Relaxed structures: P-3m1 Sb2Te(0001) on Cmcm Ca3VN3(001)

8 cells of Sb2Te(0001) on 3 of Ca3VN3(001), with [11-20] along [100]; the film is strained by +3.5% and −1.6% in the plane and −1.2% along its normal. The learned potential PET-MAD placed the film on the substrate, for up to three pairs of terminations. DFT then relaxed up to 6 Å on each side of the interface, with the rest of the substrate held and the rest of the film rigid, and the same atoms of each slab alone.

The interface (81 Ca, 81 N, 48 Sb, 24 Te and 27 V atoms), relaxed in r2SCAN+rVV10:
261
Lattice="5.4002 6.5583 0 -14.6472 6.5583 0 0 0 51.2" pbc="T T F"
Ca -7.155 5.895 6.633
Ca -0.473 5.895 6.633
Ca -8.437 12.453 6.633
V -2.442 2.006 6.664
Ca 0.593 2.573 6.728
N -1.967 3.75 6.718
Ca -10.378 5.477 6.73
Ca -3.696 5.477 6.73
Ca 2.987 5.477 6.73
N -12.032 7.768 6.711
N -5.35 7.768 6.711
N 1.333 7.768 6.711
V -10.406 8.565 6.664
V -3.724 8.565 6.664
Ca -7.371 9.132 6.728
Ca -0.689 9.132 6.728
N -9.932 10.308 6.718
N -3.25 10.308 6.718
N -1.042 0.854 6.771
N -9.006 7.412 6.771
N -2.324 7.412 6.771
N -6.02 2.843 9.15
N 0.662 2.843 9.15
Ca -8.597 3.931 9.144
Ca -1.915 3.931 9.144
V -5.564 4.583 9.107
V 1.119 4.583 9.107
N -10.628 5.366 9.149
N -3.945 5.366 9.149
N 2.737 5.366 9.149
N -6.962 5.736 9.11
N -0.28 5.736 9.11
Ca -12.187 7.684 9.144
Ca -5.504 7.684 9.144
Ca 1.178 7.684 9.144
N -7.302 9.401 9.15
Ca -9.879 10.489 9.144
V -6.846 11.142 9.107
N -8.244 12.294 9.11
Ca -0.885 0.731 9.172
Ca -8.85 7.289 9.172
Ca -2.167 7.289 9.172
N -1.012 0.833 11.629
V -2.411 1.986 11.629
Ca 0.626 2.636 11.629
N -1.947 3.732 11.629
Ca -10.431 5.439 11.629
Ca -3.749 5.439 11.629
Ca 2.934 5.439 11.629
Ca -7.101 5.847 11.629
Ca -0.419 5.847 11.629
N -8.977 7.391 11.629
N -2.294 7.392 11.629
N -12.001 7.753 11.629
N -5.318 7.753 11.629
N 1.364 7.753 11.629
V -10.376 8.544 11.629
V -3.694 8.544 11.629
Ca -7.339 9.194 11.629
Ca -0.657 9.194 11.629
N -9.912 10.29 11.629
N -3.229 10.29 11.629
Ca -8.383 12.406 11.629
Ca -0.864 0.711 14.153
N -6.018 2.827 14.153
N 0.665 2.827 14.153
Ca -8.59 3.923 14.153
Ca -1.908 3.923 14.153
V -5.553 4.573 14.153
V 1.129 4.573 14.153
N -10.611 5.364 14.153
N -3.929 5.364 14.153
N 2.754 5.364 14.153
N -6.953 5.725 14.153
N -0.27 5.725 14.153
Ca -8.828 7.269 14.153
Ca -2.146 7.269 14.153
Ca -12.181 7.678 14.153
Ca -5.498 7.678 14.153
Ca 1.184 7.678 14.153
N -7.3 9.385 14.153
Ca -9.873 10.481 14.153
V -6.836 11.131 14.153
N -8.235 12.283 14.153
N -1.012 0.833 16.676
V -2.411 1.986 16.676
Ca 0.626 2.636 16.676
N -1.947 3.732 16.676
Ca -10.431 5.439 16.676
Ca -3.749 5.439 16.676
Ca 2.934 5.439 16.676
Ca -7.101 5.847 16.676
Ca -0.419 5.847 16.676
N -8.977 7.391 16.676
N -2.294 7.392 16.676
N -12.001 7.753 16.676
N -5.318 7.753 16.676
N 1.364 7.753 16.676
V -10.376 8.544 16.676
V -3.694 8.544 16.676
Ca -7.339 9.194 16.676
Ca -0.657 9.194 16.676
N -9.912 10.29 16.676
N -3.229 10.29 16.676
Ca -8.383 12.406 16.676
Ca -0.864 0.711 19.199
N -6.018 2.827 19.199
N 0.665 2.827 19.199
Ca -8.59 3.923 19.199
Ca -1.908 3.923 19.199
V -5.553 4.573 19.199
V 1.129 4.573 19.199
N -10.611 5.364 19.199
N -3.929 5.364 19.199
N 2.754 5.364 19.199
N -6.953 5.725 19.199
N -0.27 5.725 19.199
Ca -8.828 7.269 19.199
Ca -2.146 7.269 19.199
Ca -12.181 7.678 19.199
Ca -5.498 7.678 19.199
Ca 1.184 7.678 19.199
N -7.3 9.385 19.199
Ca -9.873 10.481 19.199
V -6.836 11.131 19.199
N -8.235 12.283 19.199
N -1.012 0.833 21.722
V -2.411 1.986 21.722
Ca 0.626 2.636 21.722
N -1.947 3.732 21.722
Ca -10.431 5.439 21.722
Ca -3.749 5.439 21.722
Ca 2.934 5.439 21.722
Ca -7.101 5.847 21.722
Ca -0.419 5.847 21.722
N -8.977 7.391 21.722
N -2.294 7.392 21.722
N -12.001 7.753 21.722
N -5.318 7.753 21.722
N 1.364 7.753 21.722
V -10.376 8.544 21.722
V -3.694 8.544 21.722
Ca -7.339 9.194 21.722
Ca -0.657 9.194 21.722
N -9.912 10.29 21.722
N -3.229 10.29 21.722
Ca -8.383 12.406 21.722
Ca -0.857 0.693 24.227
N 0.697 2.84 24.197
Ca -1.905 3.925 24.189
N -3.965 5.316 24.218
N 2.757 5.349 24.222
N -10.62 5.4 24.228
N -6.972 5.705 24.229
N -0.268 5.727 24.2
Ca -8.8 7.264 24.204
Ca -2.153 7.259 24.231
Ca -5.519 7.643 24.192
Ca -12.17 7.656 24.237
Ca 1.162 7.695 24.237
N -7.282 9.41 24.211
Ca -9.842 10.498 24.241
N -8.236 12.295 24.215
N -6.066 2.814 24.261
Ca -8.608 3.92 24.254
V 1.131 4.583 24.279
V -6.839 11.158 24.276
V -5.59 4.549 24.351
N -1.879 3.713 26.524
N -8.945 7.45 26.524
N -5.364 7.699 26.52
N -1.031 0.858 26.586
Ca 0.62 2.565 26.65
N -2.387 7.351 26.582
N 1.413 7.765 26.581
N -11.846 7.88 26.598
N -3.487 10.093 26.572
N -9.878 10.272 26.618
Ca -10.38 5.503 26.716
Ca 2.949 5.495 26.717
Ca -7.288 9.227 26.737
V -2.401 2.01 26.848
Ca -3.678 5.337 26.803
Ca -0.524 5.828 26.754
Ca -7.074 6.015 26.895
Ca -0.693 9.051 26.877
V -3.808 8.422 26.976
V -10.278 8.58 26.997
Ca -8.525 12.411 27.047
Te -6.572 11.271 29.287
Te -3.075 3.176 29.405
Te -7.281 4.167 29.547
Te -4.561 7.443 29.538
Te -9.33 8.273 29.584
Te 1.21 2.57 29.727
Te 3.941 5.793 29.74
Te -0.369 6.63 29.738
Sb -5.303 2.647 31.35
Sb -2.718 5.819 31.274
Sb -7.072 6.537 31.345
Sb -8.827 10.687 31.291
Sb -1.111 1.731 31.378
Sb -11.52 7.415 31.375
Sb -4.36 9.828 31.394
Sb 1.551 5.004 31.502
Te -9.474 5.85 33.137
Te -2.481 8.333 33.14
Te -6.731 9.106 33.146
Te -11.104 9.839 33.145
Te -0.811 4.201 33.217
Te -5.173 5.065 33.216
Te -13.889 6.649 33.233
Te 1.888 7.502 33.236
Sb 1.103 2.617 35.185
Sb -3.234 3.437 35.185
Sb -7.571 4.257 35.185
Sb 3.803 5.896 35.185
Sb -0.534 6.716 35.185
Sb -4.871 7.536 35.185
Sb -9.208 8.355 35.185
Sb -6.508 11.635 35.185
Te -1.249 1.806 36.855
Te -5.586 2.626 36.855
Te 1.451 5.085 36.855
Te -2.886 5.905 36.855
Te -7.223 6.725 36.855
Te -11.559 7.545 36.855
Te -4.522 10.004 36.855
Te -8.859 10.824 36.855
Sb -0.86 4.237 39.369
Sb -5.197 5.056 39.369
Sb -9.534 5.876 39.369
Sb -13.871 6.696 39.369
Sb 1.84 7.516 39.369
Sb -2.497 8.336 39.369
Sb -6.834 9.155 39.369
Sb -11.171 9.975 39.369
Sb 1.108 2.619 40.856
Sb -3.229 3.439 40.856
Sb -7.566 4.259 40.856
Sb 3.808 5.898 40.856
Sb -0.529 6.718 40.856
Sb -4.866 7.538 40.856
Sb -9.203 8.358 40.856
Sb -6.503 11.637 40.856
Sb -1.283 1.835 43.144
Sb -5.62 2.654 43.144
Sb 1.417 5.114 43.144
Sb -2.92 5.934 43.144
Sb -7.257 6.753 43.144
Sb -11.593 7.573 43.144
Sb -4.556 10.032 43.144
Sb -8.893 10.852 43.144
Sb -0.955 4.316 44.639
Sb -5.292 5.135 44.639
Sb -9.629 5.955 44.639
Sb -13.965 6.775 44.639
Sb 1.745 7.595 44.639
Sb -2.592 8.415 44.639
Sb -6.928 9.234 44.639
Sb -11.265 10.054 44.639

The strained slab of P-3m1 Sb2Te(0001) alone (48 Sb and 24 Te atoms), relaxed in r2SCAN+rVV10:
72
Lattice="5.4002 6.5583 0 -14.6472 6.5583 0 0 0 28" pbc="T T F"
Te 1.201 2.488 6.494
Te -3.136 3.308 6.492
Te -7.473 4.127 6.492
Te 3.901 5.767 6.493
Te -0.436 6.586 6.491
Te -4.772 7.406 6.492
Te -9.109 8.226 6.492
Te -6.409 11.505 6.492
Sb -1.165 1.684 8.147
Sb -5.501 2.503 8.146
Sb 1.536 4.964 8.147
Sb -2.801 5.783 8.147
Sb -7.138 6.602 8.147
Sb -11.474 7.422 8.146
Sb -4.438 9.881 8.147
Sb -8.774 10.701 8.147
Te -0.859 4.18 10.091
Te -5.196 5 10.091
Te -9.533 5.82 10.091
Te -13.87 6.64 10.09
Te 1.841 7.46 10.091
Te -2.496 8.279 10.091
Te -6.833 9.099 10.091
Te -11.17 9.919 10.091
Sb 1.065 2.592 12.025
Sb -3.272 3.412 12.025
Sb -7.609 4.231 12.025
Sb 3.765 5.871 12.025
Sb -0.572 6.691 12.025
Sb -4.909 7.51 12.025
Sb -9.245 8.33 12.025
Sb -6.545 11.609 12.025
Te -1.286 1.781 13.695
Te -5.623 2.601 13.695
Te 1.414 5.06 13.695
Te -2.923 5.88 13.695
Te -7.26 6.699 13.695
Te -11.597 7.519 13.695
Te -4.56 9.979 13.695
Te -8.897 10.798 13.695
Sb -0.898 4.211 16.209
Sb -5.235 5.031 16.209
Sb -9.571 5.851 16.209
Sb -13.908 6.671 16.209
Sb 1.802 7.491 16.209
Sb -2.534 8.31 16.209
Sb -6.871 9.13 16.209
Sb -11.208 9.95 16.209
Sb 1.07 2.594 17.696
Sb -3.267 3.414 17.696
Sb -7.603 4.234 17.696
Sb 3.77 5.873 17.696
Sb -0.567 6.693 17.696
Sb -4.903 7.513 17.696
Sb -9.24 8.332 17.696
Sb -6.54 11.612 17.696
Sb -1.32 1.809 19.984
Sb -5.657 2.629 19.984
Sb 1.38 5.088 19.984
Sb -2.957 5.908 19.984
Sb -7.294 6.728 19.984
Sb -11.631 7.548 19.984
Sb -4.594 10.007 19.984
Sb -8.931 10.827 19.984
Sb -0.992 4.29 21.479
Sb -5.329 5.11 21.479
Sb -9.666 5.93 21.479
Sb -14.003 6.75 21.479
Sb 1.708 7.569 21.479
Sb -2.629 8.389 21.479
Sb -6.966 9.209 21.479
Sb -11.303 10.029 21.479

The interface (81 Ca, 81 N, 48 Sb, 24 Te and 27 V atoms), relaxed in r2SCAN+rVV10:
261
Lattice="5.4002 6.5583 0 -14.6472 6.5583 0 0 0 51.2" pbc="T T F"
V -2.442 2.006 6.737
Ca -7.155 5.895 6.705
Ca -0.473 5.895 6.705
V -10.406 8.565 6.737
V -3.724 8.565 6.737
Ca -8.437 12.453 6.705
N -1.042 0.854 6.844
Ca 0.593 2.573 6.8
N -1.967 3.75 6.791
Ca -10.378 5.477 6.802
Ca -3.696 5.477 6.802
Ca 2.987 5.477 6.802
N -9.006 7.412 6.844
N -2.324 7.412 6.844
N -12.032 7.768 6.784
N -5.35 7.768 6.784
N 1.333 7.768 6.784
Ca -7.371 9.132 6.8
Ca -0.689 9.132 6.8
N -9.932 10.308 6.791
N -3.25 10.308 6.791
Ca -0.885 0.731 9.244
N -6.02 2.843 9.222
N 0.662 2.843 9.222
Ca -8.597 3.931 9.216
Ca -1.915 3.931 9.216
V -5.564 4.583 9.179
V 1.119 4.583 9.179
N -10.628 5.366 9.222
N -3.945 5.366 9.222
N 2.737 5.366 9.222
N -6.962 5.736 9.182
N -0.28 5.736 9.182
Ca -8.85 7.289 9.244
Ca -2.167 7.289 9.244
Ca -12.187 7.684 9.216
Ca -5.504 7.684 9.216
Ca 1.178 7.684 9.216
N -7.302 9.401 9.222
Ca -9.879 10.489 9.216
V -6.846 11.142 9.179
N -8.244 12.294 9.182
N -1.012 0.833 11.702
V -2.411 1.986 11.702
Ca 0.626 2.636 11.702
N -1.947 3.732 11.702
Ca -10.431 5.439 11.702
Ca -3.749 5.439 11.702
Ca 2.934 5.439 11.702
Ca -7.101 5.847 11.702
Ca -0.419 5.847 11.702
N -8.977 7.391 11.702
N -2.294 7.392 11.702
N -12.001 7.753 11.702
N -5.318 7.753 11.702
N 1.364 7.753 11.702
V -10.376 8.544 11.702
V -3.694 8.544 11.702
Ca -7.339 9.194 11.702
Ca -0.657 9.194 11.702
N -9.912 10.29 11.702
N -3.229 10.29 11.702
Ca -8.383 12.406 11.702
Ca -0.864 0.711 14.225
N -6.018 2.827 14.225
N 0.665 2.827 14.225
Ca -8.59 3.923 14.225
Ca -1.908 3.923 14.225
V -5.553 4.573 14.225
V 1.129 4.573 14.225
N -10.611 5.364 14.225
N -3.929 5.364 14.225
N 2.754 5.364 14.225
N -6.953 5.725 14.225
N -0.27 5.725 14.225
Ca -8.828 7.269 14.225
Ca -2.146 7.269 14.225
Ca -12.181 7.678 14.225
Ca -5.498 7.678 14.225
Ca 1.184 7.678 14.225
N -7.3 9.385 14.225
Ca -9.873 10.481 14.225
V -6.836 11.131 14.225
N -8.235 12.283 14.225
N -1.012 0.833 16.748
V -2.411 1.986 16.748
Ca 0.626 2.636 16.748
N -1.947 3.732 16.748
Ca -10.431 5.439 16.748
Ca -3.749 5.439 16.748
Ca 2.934 5.439 16.748
Ca -7.101 5.847 16.748
Ca -0.419 5.847 16.748
N -8.977 7.391 16.748
N -2.294 7.392 16.748
N -12.001 7.753 16.748
N -5.318 7.753 16.748
N 1.364 7.753 16.748
V -10.376 8.544 16.748
V -3.694 8.544 16.748
Ca -7.339 9.194 16.748
Ca -0.657 9.194 16.748
N -9.912 10.29 16.748
N -3.229 10.29 16.748
Ca -8.383 12.406 16.748
Ca -0.864 0.711 19.272
N -6.018 2.827 19.272
N 0.665 2.827 19.272
Ca -8.59 3.923 19.272
Ca -1.908 3.923 19.272
V -5.553 4.573 19.272
V 1.129 4.573 19.272
N -10.611 5.364 19.272
N -3.929 5.364 19.272
N 2.754 5.364 19.272
N -6.953 5.725 19.272
N -0.27 5.725 19.272
Ca -8.828 7.269 19.272
Ca -2.146 7.269 19.272
Ca -12.181 7.678 19.272
Ca -5.498 7.678 19.272
Ca 1.184 7.678 19.272
N -7.3 9.385 19.272
Ca -9.873 10.481 19.272
V -6.836 11.131 19.272
N -8.235 12.283 19.272
N -1.012 0.833 21.795
V -2.411 1.986 21.795
Ca 0.626 2.636 21.795
N -1.947 3.732 21.795
Ca -10.431 5.439 21.795
Ca -3.749 5.439 21.795
Ca 2.934 5.439 21.795
Ca -7.101 5.847 21.795
Ca -0.419 5.847 21.795
N -8.977 7.391 21.795
N -2.294 7.392 21.795
N -12.001 7.753 21.795
N -5.318 7.753 21.795
N 1.364 7.753 21.795
V -10.376 8.544 21.795
V -3.694 8.544 21.795
Ca -7.339 9.194 21.795
Ca -0.657 9.194 21.795
N -9.912 10.29 21.795
N -3.229 10.29 21.795
Ca -8.383 12.406 21.795
Ca -0.855 0.702 24.263
N 0.667 2.822 24.3
N -5.963 2.868 24.255
Ca -8.562 3.936 24.254
Ca -1.906 3.935 24.317
V -5.539 4.616 24.346
N -10.646 5.306 24.302
N -3.922 5.4 24.303
N 2.735 5.351 24.28
N -0.276 5.718 24.282
N -6.947 5.754 24.294
Ca -2.135 7.247 24.291
Ca -8.84 7.254 24.315
Ca -12.208 7.643 24.29
Ca 1.192 7.636 24.293
Ca -5.507 7.713 24.334
Ca -9.895 10.461 24.318
N -8.261 12.255 24.309
V 1.111 4.57 24.361
N -7.367 9.362 24.352
V -6.878 11.098 24.396
N -1.036 0.83 26.58
N -2.266 7.453 26.643
N -3.117 10.31 26.592
N -2.035 3.66 26.664
N -9.1 7.316 26.7
N -12.077 7.664 26.663
N 1.404 7.709 26.678
N -5.223 7.891 26.685
Ca -0.604 9.155 26.691
N -10.146 10.069 26.676
Ca 0.594 2.619 26.816
Ca -10.402 5.316 26.838
Ca 2.966 5.449 26.766
Ca -3.683 5.501 26.818
Ca -7.205 5.814 26.848
Ca -7.427 9.062 26.919
Ca -8.421 12.509 26.887
V -2.415 1.944 26.977
V -3.612 8.619 26.963
Ca -0.446 5.962 27.057
V -10.51 8.398 27.091
Sb -1.275 2.039 29.507
Sb -4.096 9.808 29.498
Sb 1.604 4.962 29.652
Sb -8.279 10.93 29.694
Sb -5.25 2.893 29.751
Sb -2.609 5.959 29.847
Sb -6.863 6.787 29.847
Sb -11.045 7.779 29.813
Sb 4.044 6.054 30.828
Sb -0.19 6.824 31.136
Sb -7.325 4.266 31.179
Sb -11.451 5.207 31.246
Sb 1.515 2.584 31.266
Sb -2.931 3.536 31.331
Sb -4.518 7.612 31.306
Sb -8.705 8.52 31.319
Sb -13.325 6.675 33.426
Sb -10.753 9.996 33.426
Sb -0.373 4.274 33.496
Sb -4.745 5.093 33.527
Sb -9.062 5.959 33.517
Sb 2.351 7.537 33.493
Sb -2.009 8.372 33.506
Sb -6.351 9.248 33.519
Sb -0.706 1.801 35.003
Sb -5.043 2.621 35.003
Sb 1.994 5.081 35.003
Sb -2.343 5.901 35.003
Sb -6.68 6.72 35.003
Sb -11.017 7.54 35.003
Sb -3.98 9.999 35.003
Sb -8.316 10.819 35.003
Te 1.606 2.652 37.517
Te -2.731 3.472 37.517
Te -7.068 4.292 37.517
Te -11.405 5.111 37.517
Te 4.306 5.931 37.517
Te -0.031 6.751 37.517
Te -4.368 7.571 37.517
Te -8.705 8.39 37.517
Sb -0.378 4.285 39.188
Sb -4.715 5.105 39.188
Sb -9.052 5.925 39.188
Sb -13.389 6.745 39.188
Sb 2.322 7.564 39.188
Sb -2.015 8.384 39.188
Sb -6.352 9.204 39.188
Sb -10.689 10.024 39.188
Te -0.665 1.772 41.091
Te -5.002 2.591 41.091
Te 2.035 5.051 41.091
Te -2.302 5.87 41.091
Te -6.639 6.69 41.091
Te -10.976 7.51 41.091
Te -3.939 9.969 41.091
Te -8.276 10.789 41.091
Sb 1.729 2.555 43.036
Sb -2.608 3.375 43.036
Sb -6.945 4.195 43.036
Sb 4.429 5.834 43.036
Sb 0.092 6.654 43.036
Sb -4.245 7.474 43.036
Sb -8.582 8.293 43.036
Sb -5.882 11.573 43.036
Te -0.242 4.172 44.688
Te -4.579 4.992 44.688
Te -8.916 5.812 44.688
Te -13.252 6.631 44.688
Te 2.458 7.451 44.688
Te -1.879 8.271 44.688
Te -6.215 9.091 44.688
Te -10.552 9.911 44.688

The strained slab of P-3m1 Sb2Te(0001) alone (48 Sb and 24 Te atoms), relaxed in r2SCAN+rVV10:
72
Lattice="5.4002 6.5583 0 -14.6472 6.5583 0 0 0 28" pbc="T T F"
Sb -0.977 1.854 6.435
Sb -5.314 2.674 6.435
Sb 1.723 5.134 6.435
Sb -2.614 5.954 6.435
Sb -6.951 6.773 6.435
Sb -11.287 7.593 6.436
Sb -4.25 10.052 6.434
Sb -8.587 10.872 6.435
Sb 1.384 2.66 7.946
Sb -2.952 3.479 7.946
Sb -7.289 4.299 7.946
Sb 4.084 5.938 7.946
Sb -0.253 6.758 7.946
Sb -4.589 7.578 7.946
Sb -8.926 8.398 7.946
Sb -6.225 11.677 7.946
Sb -0.518 4.231 10.295
Sb -4.854 5.051 10.295
Sb -9.191 5.87 10.295
Sb -13.528 6.69 10.295
Sb 2.183 7.51 10.295
Sb -2.155 8.33 10.295
Sb -6.491 9.15 10.295
Sb -10.828 9.969 10.295
Sb -0.851 1.755 11.794
Sb -5.188 2.574 11.794
Sb 1.849 5.034 11.794
Sb -2.488 5.854 11.794
Sb -6.824 6.673 11.794
Sb -11.161 7.493 11.794
Sb -4.124 9.953 11.794
Sb -8.461 10.772 11.794
Te 1.461 2.605 14.308
Te -2.876 3.425 14.308
Te -7.213 4.245 14.308
Te 4.161 5.884 14.308
Te -0.176 6.704 14.308
Te -4.513 7.524 14.308
Te -8.85 8.344 14.308
Te -6.149 11.623 14.308
Sb -0.523 4.239 15.979
Sb -4.86 5.058 15.979
Sb -9.197 5.878 15.979
Sb -13.534 6.698 15.979
Sb 2.177 7.518 15.979
Sb -2.16 8.338 15.979
Sb -6.497 9.157 15.979
Sb -10.833 9.977 15.979
Te -0.81 1.725 17.882
Te -5.147 2.545 17.882
Te 1.89 5.004 17.882
Te -2.447 5.824 17.882
Te -6.784 6.643 17.882
Te -11.121 7.463 17.882
Te -4.084 9.922 17.882
Te -8.421 10.742 17.882
Sb 1.584 2.508 19.827
Sb -2.753 3.328 19.827
Sb -7.09 4.148 19.827
Sb 4.284 5.787 19.827
Sb -0.053 6.607 19.827
Sb -4.39 7.427 19.827
Sb -8.727 8.247 19.827
Sb -6.027 11.526 19.827
Te -0.387 4.125 21.479
Te -4.724 4.945 21.479
Te -9.06 5.765 21.479
Te -13.397 6.585 21.479
Te 2.313 7.404 21.479
Te -2.023 8.224 21.479
Te -6.36 9.044 21.479
Te -10.697 9.864 21.479
